Relaxed structures from a DFT study of a free-standing 1.05 nm thick (110) film of RuAl (Pm-3m); 5 atomic layers

They can include metastable forms, forms that only their symmetry keeps from distorting, and reference structures, such as a clean host or a free molecule. Many lattices were held, and may come from another functional.

A film (5 Al and 5 Ru atoms), relaxed in PBEsol:
10
Lattice="2.983 0 0 0 4.2186 0 0 0 23.4" pbc="T T F"
Ru 0 0 7.527
Al 1.492 2.109 7.511
Al 1.492 0 9.604
Ru 0 2.109 9.616
Ru 0 0 11.7
Al 1.492 2.109 11.7
Al 1.492 0 13.796
Ru 0 2.109 13.784
Ru 0 0 15.873
Al 1.492 2.109 15.889

A film (5 Al and 5 Ru atoms), relaxed in r2SCAN:
10
Lattice="2.983 0 0 0 4.2186 0 0 0 23.4" pbc="T T F"
Ru 0 0 7.498
Al 1.492 2.109 7.524
Al 1.492 0 9.591
Ru 0 2.109 9.612
Ru 0 0 11.7
Al 1.492 2.109 11.7
Al 1.492 0 13.809
Ru 0 2.109 13.788
Ru 0 0 15.902
Al 1.492 2.109 15.876

A film (5 Al and 5 Ru atoms, net moment 1.1 μB), relaxed in r2SCAN:
10
Lattice="2.983 0 0 0 4.2186 0 0 0 23.4" pbc="T T F"
Ru 0 0 7.496
Al 1.492 2.109 7.52
Al 1.492 0 9.598
Ru 0 2.109 9.604
Ru 0 0 11.7
Al 1.492 2.109 11.7
Al 1.492 0 13.802
Ru 0 2.109 13.796
Ru 0 0 15.904
Al 1.492 2.109 15.88
